Relaxed surfaces of Ge2Si2IBr (P2/m)

Miller indices refer to the conventional cell with roughly a = 6.9 Å, b = 4.0 Å, c = 12.0 Å, beta = 91.7°. A slab's termination, or an adsorbate's site, needn't be the most stable one. Unless it was free, the lattice is the bulk crystal's, which may come from another functional.

A (001) slab (2 Br, 4 Ge, 2 I and 4 Si atoms), relaxed in r2SCAN+rVV10:
12
Lattice="3.9647 0 0 0 6.8428 0 0 0 23.1797" pbc="T T F"
I 0 2.293 7.144
Br 1.982 5.714 7.383
Si 0 2.283 9.596
Si 1.982 5.704 9.609
Ge 0 0.001 10.364
Ge 1.982 3.42 10.363
Ge 1.982 3.423 12.817
Ge 0 6.842 12.816
Si 1.982 1.138 13.571
Si 0 4.56 13.584
Br 1.982 1.128 15.796
I 0 4.55 16.036
